Relaxed surfaces of ZnMn2F6 (P42/mnm)

Miller indices refer to the conventional cell with roughly a = 4.8 Å, c = 9.7 Å. A slab's termination, or an adsorbate's site, needn't be the most stable one. Unless it was free, the lattice is the bulk crystal's, which may come from another functional.

A (103) slab (48 F, 16 Mn and 8 Zn atoms), relaxed in r2SCAN+U:
72
Lattice="4.8274 0 0 0 17.4572 0 0 0 24.1202" pbc="T T F"
F 3.881 0.113 7.263
F 3.737 5.893 7.337
F 3.36 8.842 7.263
F 3.505 14.621 7.337
F 3.287 3.047 7.351
F 3.955 11.775 7.351
Mn 4.698 1.76 8.062
Zn 2.524 4.624 8.136
Mn 4.674 7.532 8.058
Mn 2.543 10.488 8.062
Zn 4.718 13.352 8.136
Mn 2.568 16.261 8.058
F 0.921 3.541 8.739
F 1.492 12.269 8.739
F 1.49 0.583 8.818
F 1.436 6.336 8.757
F 0.923 9.312 8.818
F 0.977 15.064 8.757
F 3.874 1.881 9.993
F 3.275 4.795 9.993
F 3.922 7.765 10.008
F 3.367 10.609 9.993
F 3.966 13.524 9.993
F 3.32 16.493 10.008
Zn 2.371 0.722 10.686
Mn 0.031 3.638 10.718
Mn 2.342 6.564 10.705
Zn 0.043 9.451 10.686
Mn 2.383 12.366 10.718
Mn 0.071 15.293 10.705
F 1.543 2.418 11.452
F 1.49 8.32 11.497
F 0.87 11.147 11.452
F 0.923 17.048 11.497
F 0.86 5.385 11.574
F 1.554 14.114 11.574
F 3.273 0.776 12.546
F 3.968 9.505 12.546
F 3.337 6.57 12.624
F 3.904 15.299 12.624
F 3.957 3.743 12.668
F 3.284 12.472 12.668
Mn 2.444 2.524 13.402
Zn 4.785 5.439 13.434
Mn 2.485 8.326 13.415
Mn 4.797 11.253 13.402
Zn 2.457 14.168 13.434
Mn 4.756 17.055 13.415
F 0.862 1.367 14.128
F 1.46 4.281 14.127
F 0.906 7.126 14.112
F 1.552 10.095 14.128
F 0.953 13.01 14.127
F 1.508 15.854 14.112
F 3.904 5.578 15.303
F 3.337 14.307 15.303
F 3.335 2.621 15.381
F 3.39 8.554 15.363
F 3.906 11.349 15.381
F 3.851 17.282 15.363
Zn 0.11 1.538 15.984
Zn 2.303 10.266 15.984
Mn 2.284 4.402 16.057
Mn 0.154 7.358 16.062
Mn 0.13 13.13 16.057
Mn 2.26 16.086 16.062
F 1.324 0.269 16.784
F 0.873 3.115 16.77
F 1.09 8.998 16.784
F 1.541 11.843 16.77
F 1.468 6.049 16.857
F 0.946 14.777 16.857

A (110) slab (36 F, 12 Mn and 6 Zn atoms), relaxed in r2SCAN+U:
54
Lattice="6.827 0 0 0 9.7477 0 0 0 23.8806" pbc="T T F"
F 0 -0.001 7.249
F 0 3.303 7.262
F 0 6.443 7.264
Mn 0 1.633 8.424
F 2.168 1.553 8.42
F 4.659 1.553 8.42
Zn 0 4.872 8.392
F 2.127 4.874 8.382
F 4.7 4.874 8.382
Mn 0 8.113 8.425
F 2.168 8.195 8.42
F 4.659 8.195 8.42
Zn 3.414 0 8.639
Mn 3.414 3.238 8.556
Mn 3.414 6.509 8.556
F 0 3.326 9.845
F 0 6.421 9.846
F 0 0 9.941
F 3.414 0 10.593
F 3.414 3.306 10.61
F 3.414 6.443 10.61
Zn 0 0.001 11.94
F 1.335 1.587 11.94
Mn 3.414 1.645 11.94
F 5.492 1.587 11.94
Mn 0 3.258 11.94
F 1.421 4.874 11.94
Zn 3.414 4.874 11.94
F 5.406 4.874 11.94
Mn 0 6.491 11.94
Mn 3.414 8.103 11.94
F 1.335 8.162 11.94
F 5.492 8.162 11.94
F 3.414 0 13.288
F 3.414 3.306 13.27
F 3.414 6.443 13.27
F 0 0 13.94
F 0 3.326 14.036
F 0 6.421 14.035
Zn 3.414 0 15.241
Mn 3.414 3.238 15.324
Mn 3.414 6.509 15.325
Mn 0 1.633 15.457
F 2.168 1.553 15.461
F 4.659 1.553 15.461
Zn 0 4.872 15.489
F 2.127 4.874 15.498
F 4.7 4.874 15.498
Mn 0 8.113 15.456
F 2.168 8.195 15.461
F 4.659 8.195 15.461
F 0 -0.001 16.632
F 0 3.303 16.618
F 0 6.443 16.617

A (100) slab (36 F, 12 Mn and 6 Zn atoms), relaxed in r2SCAN+U:
54
Lattice="4.8274 0 0 0 9.7477 0 0 0 28.3098" pbc="T T F"
F 0.61 4.873 7.091
F 0.751 1.552 7.168
F 0.749 8.193 7.167
Mn 0.052 3.22 8.094
Mn 0.051 6.525 8.094
Zn 0.148 9.747 8.135
F 3.829 1.545 8.971
F 3.755 4.873 9.014
F 3.829 8.201 8.972
F 1.462 3.29 9.631
F 1.463 6.458 9.631
F 1.431 0 9.653
Mn 2.468 1.629 10.549
Zn 2.436 4.874 10.516
Mn 2.468 8.12 10.549
F 3.412 3.314 11.429
F 3.412 6.434 11.429
F 3.476 0 11.5
F 1.047 4.875 11.983
F 1.002 1.577 12.054
F 1.002 8.172 12.054
Mn 0.041 3.253 12.946
Mn 0.041 6.495 12.947
Zn 0.049 0.001 12.952
F 3.919 1.572 13.856
F 3.867 4.874 13.905
F 3.918 8.177 13.857
F 1.453 0.001 14.405
F 1.505 3.303 14.453
F 1.505 6.446 14.453
Mn 2.455 1.622 15.363
Zn 2.463 4.874 15.358
Mn 2.455 8.127 15.363
F 3.461 0.001 16.327
F 3.416 3.298 16.256
F 3.416 6.451 16.256
F 1.063 4.874 16.809
F 0.998 1.56 16.881
F 0.998 8.188 16.881
Zn 0.022 0 17.794
Mn 0.054 3.246 17.761
Mn 0.054 6.503 17.761
F 3.876 1.584 18.679
F 3.845 4.874 18.657
F 3.876 8.164 18.679
F 1.416 3.327 19.338
F 1.415 6.419 19.339
F 1.341 9.746 19.296
Mn 2.465 1.651 20.216
Zn 2.562 4.873 20.175
Mn 2.465 8.094 20.216
F 3.163 3.319 21.142
F 3.165 6.426 21.141
F 3.024 -0.001 21.219

A (101) slab (36 F, 12 Mn and 6 Zn atoms), relaxed in r2SCAN+U with the first 18 atoms held:
54
Lattice="4.8274 0 0 0 10.8775 0 0 0 26.1105" pbc="T T F"
F 1.485 2.97 11.466
F 0.929 8.409 11.466
Zn 2.414 1.154 11.603
Zn 0 6.593 11.603
F 3.899 4.776 11.74
F 3.342 10.215 11.74
F 0.981 0.518 12.887
F 1.433 5.957 12.887
Mn 2.414 4.068 13.046
Mn 0 9.507 13.046
F 3.342 2.146 13.131
F 3.899 7.585 13.131
F 0.929 3.458 14.401
F 1.485 8.897 14.401
Mn 0 1.536 14.486
Mn 2.414 6.975 14.486
F 3.394 5.086 14.645
F 3.847 10.525 14.645
F 1.752 4.969 7.055
F 0.662 10.408 7.055
F 3.5 1.819 7.261
F 3.741 7.258 7.261
Zn 2.497 3.331 7.538
Zn 4.744 8.769 7.538
Mn 4.797 0.81 8.584
F 1.013 2.649 8.615
Mn 2.444 6.249 8.584
F 1.401 8.088 8.615
F 3.484 4.426 8.882
F 3.758 9.865 8.882
F 1.409 0.174 10.072
F 1.005 5.613 10.072
Mn 0.037 3.691 10.209
Mn 2.376 9.13 10.209
F 3.792 1.819 10.252
F 3.45 7.257 10.252
F 1.438 0.791 15.852
Zn 4.782 4.436 15.901
F 0.975 6.23 15.852
Zn 2.46 9.875 15.901
F 3.807 2.62 16.035
F 3.434 8.059 16.035
F 1.261 3.704 17.208
F 1.153 9.142 17.208
F 3.442 0.026 17.394
F 3.799 5.465 17.394
Mn 2.399 1.888 17.464
Mn 0.015 7.327 17.464
Mn 2.308 4.807 18.625
Mn 0.106 10.246 18.625
F 1.155 0.963 18.85
F 1.258 6.402 18.85
F 3.151 3.092 18.996
F 4.09 8.53 18.996

A (201) slab (60 F, 20 Mn and 10 Zn atoms), relaxed in r2SCAN+U with the first 37 atoms held:
90
Lattice="4.8274 0 0 0 20.0841 0 0 0 27.4715" pbc="T T F"
F 1.433 7.957 11.399
Mn 0 14.607 11.569
F 3.342 1.246 11.704
F 0.929 19.508 11.826
Mn 2.414 6.147 11.961
F 3.847 12.797 12.131
F 1.485 11.154 12.244
Zn 0 17.763 12.351
F 3.342 4.288 12.458
F 0.981 2.646 12.57
Mn 2.414 9.296 12.741
F 3.899 16.019 12.876
F 1.485 14.197 12.997
Mn 0 0.836 13.132
F 3.394 7.486 13.303
F 0.929 5.843 13.416
Zn 2.414 12.452 13.522
F 3.899 19.061 13.629
F 1.433 17.419 13.742
Mn 0 3.984 13.912
F 3.342 10.708 14.047
F 0.929 8.886 14.169
Mn 2.414 15.609 14.304
F 3.847 2.175 14.474
F 1.485 0.532 14.587
Zn 0 7.141 14.694
F 3.342 13.75 14.8
F 0.981 12.108 14.913
Mn 2.414 18.757 15.084
F 3.899 5.397 15.219
F 1.485 3.575 15.34
Mn 0 10.298 15.475
F 3.394 16.948 15.646
F 0.929 15.305 15.758
Zn 2.414 1.83 15.865
F 3.899 8.439 15.972
F 1.433 6.797 16.085
F 0.592 0.558 7.109
F 0.592 3.899 7.797
Zn 4.714 19.11 7.937
F 3.708 17.574 7.967
F 1.723 15.197 8.254
Mn 0.056 2.096 8.423
F 0.646 7.056 8.627
F 3.715 0.413 8.975
Zn 2.447 13.684 9.085
F 1.388 18.639 9.093
Mn 0.01 5.232 9.208
F 3.478 12.177 9.203
F 0.765 10.03 9.426
Mn 2.409 16.786 9.448
F 3.724 3.403 9.708
F 1.413 1.701 9.933
Zn 0.108 8.319 9.979
F 3.437 15.078 10.148
F 0.978 13.249 10.291
F 3.811 6.584 10.474
Mn 2.404 19.928 10.472
F 1.435 4.747 10.653
Mn 4.768 11.396 10.693
F 3.451 18.125 10.866
F 0.979 16.489 11.041
Zn 2.404 3.012 11.179
F 3.829 9.533 11.22
Mn 0.015 13.437 16.234
F 3.403 0.042 16.394
F 0.979 18.295 16.607
Mn 2.404 5.012 16.723
F 3.813 11.655 16.767
F 1.399 9.981 16.995
Zn 4.791 16.571 16.998
F 3.407 3.118 17.08
F 1.104 1.356 17.274
Mn 2.467 8.134 17.449
F 3.791 14.812 17.506
F 1.367 12.937 17.763
Mn 4.816 19.721 17.943
F 3.2 6.375 18.016
F 1.126 4.34 18.233
Zn 2.506 11.23 18.198
F 3.812 17.821 18.303
Mn 0.064 2.762 18.429
F 1.225 15.986 18.448
F 3.104 9.515 18.805
Mn 2.46 14.282 19.001
F 4.094 1.14 19.176
F 1.252 19.038 19.456
F 3.107 12.472 19.561
Mn 2.261 17.405 19.563
F 2.953 15.74 20.359

A (101) slab (36 F, 12 Mn and 6 Zn atoms), relaxed in r2SCAN+U:
54
Lattice="4.8274 0 0 0 10.8775 0 0 0 27.258" pbc="T T F"
F 1.883 4.954 6.976
F 3.567 1.782 7.181
Zn 2.567 3.295 7.525
F 1.653 8.013 8.363
F 1.037 2.616 8.531
Mn 4.747 0.789 8.621
Mn 2.408 6.214 8.57
F 3.888 9.921 8.637
F 3.572 4.444 8.803
F 1.492 0.193 9.879
Mn 2.485 9.113 9.88
F 1.081 5.535 10.015
F 3.793 1.873 10.149
F 3.551 7.191 10.099
Mn 0.079 3.679 10.19
F 1.043 8.417 11.313
F 1.533 2.939 11.42
Zn 2.455 1.101 11.461
Zn 0.085 6.629 11.46
F 3.405 10.206 11.541
F 3.969 4.808 11.687
F 1.028 0.495 12.718
F 1.479 5.967 12.793
Mn 0.054 9.486 12.876
F 3.427 2.151 12.958
Mn 2.478 4.082 12.957
F 3.941 7.592 12.984
Mn 0.064 1.527 14.305
F 1.013 3.458 14.304
F 1.528 8.894 14.278
Mn 2.468 7.001 14.386
F 3.443 5.115 14.543
F 3.893 10.52 14.469
F 1.555 0.801 15.574
F 0.992 6.281 15.721
F 3.946 2.67 15.841
Zn 0.042 4.508 15.8
Zn 2.499 9.858 15.802
F 3.458 8.07 15.949
Mn 2.493 1.93 17.072
F 1.379 3.735 17.113
F 3.495 0.074 17.247
F 1.138 9.295 17.163
F 3.906 5.417 17.382
Mn 0.071 7.373 17.382
F 1.16 1.164 18.459
Mn 2.334 4.82 18.64
F 1.474 6.565 18.625
F 3.452 2.994 18.73
Mn 4.822 10.273 18.692
F 4.068 8.473 18.9
Zn 0.155 2.314 19.735
F 1.155 3.826 20.081
F 4.298 0.657 20.285

A (210) slab (60 F, 20 Mn and 10 Zn atoms), relaxed in r2SCAN+U with the first 36 atoms held:
90
Lattice="9.7477 0 0 0 10.7945 0 0 0 25.7492" pbc="T T F"
Mn 1.622 1.079 10.817
Zn 4.874 1.079 10.817
Mn 8.126 1.079 10.817
F 4.874 3.002 11.458
F 1.567 3.072 11.481
F 8.181 3.072 11.481
F 0 7.995 11.66
F 3.307 7.971 11.73
F 6.441 7.971 11.73
Zn 0 4.318 11.896
Mn 3.252 4.318 11.896
Mn 6.496 4.318 11.896
F 0 0.641 12.133
F 3.307 0.664 12.063
F 6.441 0.664 12.063
F 1.567 5.564 12.312
F 4.874 5.633 12.335
F 8.181 5.564 12.312
Mn 1.622 7.556 12.976
Zn 4.874 7.556 12.976
Mn 8.126 7.556 12.976
F 1.567 9.548 13.64
F 4.874 9.479 13.617
F 8.181 9.548 13.64
F 0 3.677 13.819
F 3.307 3.654 13.889
F 6.441 3.654 13.889
Zn 0 0 14.055
Mn 3.252 0 14.055
Mn 6.496 0 14.055
F 3.307 7.141 14.222
F 6.441 7.141 14.222
F 0 7.118 14.291
F 1.567 1.246 14.471
F 8.181 1.246 14.471
F 4.874 1.316 14.494
F 4.873 1.119 6.906
F 1.555 1.048 7.013
F 8.191 1.048 7.014
F 0 5.829 7.452
F 3.308 5.826 7.483
F 6.439 5.827 7.484
Zn -0.001 2.03 7.622
Mn 3.226 2.092 7.565
Mn 6.52 2.093 7.565
F 1.548 3.351 7.978
F 4.873 3.42 8
F 8.198 3.352 7.977
Mn 1.63 5.393 8.548
Zn 4.873 5.395 8.533
Mn 8.117 5.393 8.547
F 1.553 7.517 9.211
F 4.873 7.502 9.183
F 8.195 7.517 9.211
F 0 1.429 9.536
F 3.304 1.403 9.557
F 6.443 1.404 9.557
Zn 0 8.586 9.787
Mn 3.236 8.596 9.753
Mn 6.511 8.595 9.753
F -0.001 5.018 10.019
F 3.314 5.064 9.951
F 6.433 5.065 9.951
F 1.556 9.871 10.061
F 4.874 9.927 10.081
F 8.191 9.871 10.062
Mn 1.627 3.208 15.219
Zn 4.874 3.198 15.238
Mn 8.12 3.208 15.219
F 4.874 5.252 15.906
F 1.534 5.301 15.964
F 8.214 5.301 15.964
F 3.33 10.014 16.013
F 6.417 10.015 16.013
F 0 10.099 15.959
Zn 0 6.54 16.154
Mn 3.228 6.462 16.161
Mn 6.52 6.462 16.161
F 0 2.841 16.382
F 3.305 2.934 16.371
F 6.443 2.934 16.371
F 1.558 7.665 16.815
F 8.19 7.666 16.815
F 4.874 7.619 16.864
Mn 1.648 9.745 17.346
Mn 8.099 9.746 17.346
Zn 4.873 9.604 17.352
F 3.321 9.637 18.484
F 6.426 9.636 18.483
F -0.001 9.788 18.487

A (211) slab (60 F, 20 Mn and 10 Zn atoms), relaxed in r2SCAN+U with the first 39 atoms held:
90
Lattice="10.7945 0 0 -4.3178 9.9839 0 0 0 25.9274" pbc="T T F"
Mn 1.079 3.217 10.829
Mn 4.318 8.209 10.829
F 5.564 9.944 10.87
F 0.664 8.192 11.003
F 7.971 5.06 11.356
Mn 1.079 0.051 11.53
F 3.072 3.308 11.489
Mn 4.318 5.042 11.53
F 5.633 6.721 11.608
F 0.664 5.132 11.681
F 7.995 1.816 12.003
F 3.072 0.247 12.167
Zn 4.318 1.867 12.233
Zn 7.556 6.859 12.233
F 5.564 3.487 12.3
F 0.641 1.918 12.464
F 3.654 8.587 12.786
Mn 7.556 3.684 12.937
F -1.316 6.998 12.859
Mn 0 8.676 12.937
F 5.564 0.427 12.978
F -3.654 8.659 13.111
F 3.654 5.527 13.463
Mn 7.556 0.517 13.638
F -1.246 3.774 13.597
Mn 0 5.509 13.638
F 1.316 7.188 13.715
F 7.141 5.599 13.789
F 3.677 2.283 14.111
F 9.548 0.714 14.275
Zn 0 2.334 14.341
Zn 3.238 7.326 14.341
F 1.246 3.954 14.408
F 7.118 2.385 14.572
F -0.664 9.054 14.894
Mn 3.238 4.151 15.044
F 5.161 7.465 14.967
Mn 6.477 9.143 15.044
F 1.246 0.894 15.086
F 5.456 4.337 7.189
F -3.024 9.304 7.641
F 3.321 2.29 7.838
F 5.808 0.856 7.851
Zn 2.346 0.795 8.211
Zn 5.467 5.824 8.29
F 7.487 5.972 8.416
Mn 5.285 2.672 8.509
F 1.526 7.609 8.61
Mn -2.214 7.75 8.733
F 5.044 7.489 8.936
F -0.861 9.305 8.932
F 7.502 2.824 9.188
F 1.361 4.538 9.299
Mn 1.193 9.493 9.343
F -0.93 6.207 9.359
Mn 8.661 4.537 9.478
F 5.153 4.484 9.721
F 1.416 1.306 9.865
Zn 1.126 6.349 10.013
F 3.201 9.796 9.961
F -0.93 2.919 10.081
Zn 8.577 1.417 10.185
F 4.954 1.46 10.341
F -2.908 8.099 10.638
F 3.046 6.522 10.77
F 2.869 9.157 15.249
F -0.659 5.995 15.587
Mn 6.523 5.957 15.71
F 5.266 4.31 15.82
F -3.117 7.604 15.846
Mn 3.201 1.011 15.857
F 2.906 6.123 15.953
F -0.692 2.874 16.135
Zn 6.512 2.819 16.383
F 5.287 1.277 16.546
Zn -1.19 7.857 16.542
F 2.917 2.898 16.595
F 7.628 4.416 16.715
F 5.755 9.734 16.922
F 0.784 8.114 17.055
Mn 2.192 9.653 17.128
F -1.583 9.622 17.279
F 7.656 1.44 17.361
Mn -1.003 4.723 17.356
Mn 9.757 1.51 17.641
Mn 1.994 6.587 17.74
F 0.937 5.025 18.032
F -1.562 6.574 17.964
F 3.048 8.197 18.264
F -1.19 3.123 18.698

A (102) slab (36 F, 12 Mn and 6 Zn atoms), relaxed in r2SCAN+U with the first 23 atoms held:
54
Lattice="4.8274 0 0 0 13.7198 0 0 0 24.9645" pbc="T T F"
Mn 2.414 6.379 10.439
F 3.899 1.761 10.57
Zn 0 3.528 11.013
F 1.485 8.23 10.965
F 3.342 12.547 11.061
F 0.929 5.295 11.456
Mn 2.414 0.678 11.586
F 3.847 9.698 11.709
F 1.433 2.52 12.031
Mn 0 11.54 12.154
F 3.342 6.923 12.285
Zn 2.414 8.69 12.728
F 0.929 13.391 12.68
F 3.899 3.988 12.775
F 1.485 10.457 13.171
Mn 0 5.839 13.301
F 3.394 1.14 13.424
F 0.981 7.681 13.746
Mn 2.414 2.982 13.869
F 3.899 12.084 14
Zn 0 0.131 14.443
F 1.485 4.833 14.395
F 3.342 9.15 14.49
F 3.815 5.354 7.154
F 3.522 2.315 7.635
Zn 4.808 6.756 7.851
F 0.717 8.458 7.885
Mn 2.596 3.966 8.201
F 3.725 13.145 8.279
F 1.497 5.732 8.595
Mn 4.725 1.111 8.754
F 3.276 10.32 8.913
F 0.983 3.003 9.198
Zn 2.54 12.028 9.328
F 3.918 7.36 9.508
F 1.479 0.143 9.69
Mn 0.026 9.305 9.744
F 3.459 4.55 10.007
F 0.943 11.173 10.211
F 0.982 1.899 14.872
Mn 2.424 10.959 15.109
F 3.893 6.314 15.233
F 1.38 12.878 15.406
Mn 0.112 8.191 15.568
F 3.427 3.601 15.732
F 0.89 9.953 16
Zn 2.333 5.395 16.103
F 3.882 0.804 16.202
F 1.51 7.055 16.57
Mn 0.177 2.598 16.67
F 3.144 11.729 16.949
Mn 2.352 13.49 17.107
F 1.209 4.236 17.19
F 1.299 1.268 17.794
